Relaxed crystal structures

SrAgAs (P63/mmc), relaxed in r2SCAN:
{"group": "P6_3/mmc", "cell": {"a": 4.537, "c": 8.381}, "sites": [["Sr", "2a", 0, 0, 0], ["Ag", "2c", "1/3", "2/3", 0.25], ["As", "2d", "1/3", "2/3", 0.75]]}

SrCu2As4 (I4/mmm), relaxed in r2SCAN:
{"group": "I4/mmm", "cell": {"a": 7.344, "c": 5.722}, "sites": [["Sr", "2a", 0, 0, 0], ["Cu", "4d", 0, 0.5, 0.25], ["As", "8j", 0.2597, 0.5, 0]]}

SrZn2As2 (I4/mmm), no spin, relaxed in r2SCAN:
{"group": "I4/mmm", "cell": {"a": 4.029, "c": 13.392}, "sites": [["Sr", "2a", 0, 0, 0], ["Zn", "4d", 0, 0.5, 0.25], ["As", "4e", 0, 0, 0.367]]}

SrMg2As2 (I4/mmm), relaxed in r2SCAN:
{"group": "I4/mmm", "cell": {"a": 4.249, "c": 13.526}, "sites": [["Sr", "2a", 0, 0, 0], ["Mg", "4d", 0, 0.5, 0.25], ["As", "4e", 0, 0, 0.3679]]}

SrMg2As2 (I4/mmm), relaxed in PBEsol:
{"group": "I4/mmm", "cell": {"a": 4.225, "c": 13.309}, "sites": [["Sr", "2a", 0, 0, 0], ["Mg", "4d", 0, 0.5, 0.25], ["As", "4e", 0, 0, 0.372]]}

LiSrAs (P-6m2), relaxed in r2SCAN:
{"group": "P-6m2", "cell": {"a": 4.393, "c": 4.334}, "sites": [["Sr", "1a", 0, 0, 0], ["Li", "1f", "2/3", "1/3", 0.5], ["As", "1d", "1/3", "2/3", 0.5]]}

SrCd2As2 (P-3m1), relaxed in r2SCAN:
{"group": "P-3m1", "cell": {"a": 4.477, "c": 7.452}, "sites": [["Sr", "1a", 0, 0, 0], ["Cd", "2d", "1/3", "2/3", 0.368], ["As", "2d", "1/3", "2/3", 0.7487]]}
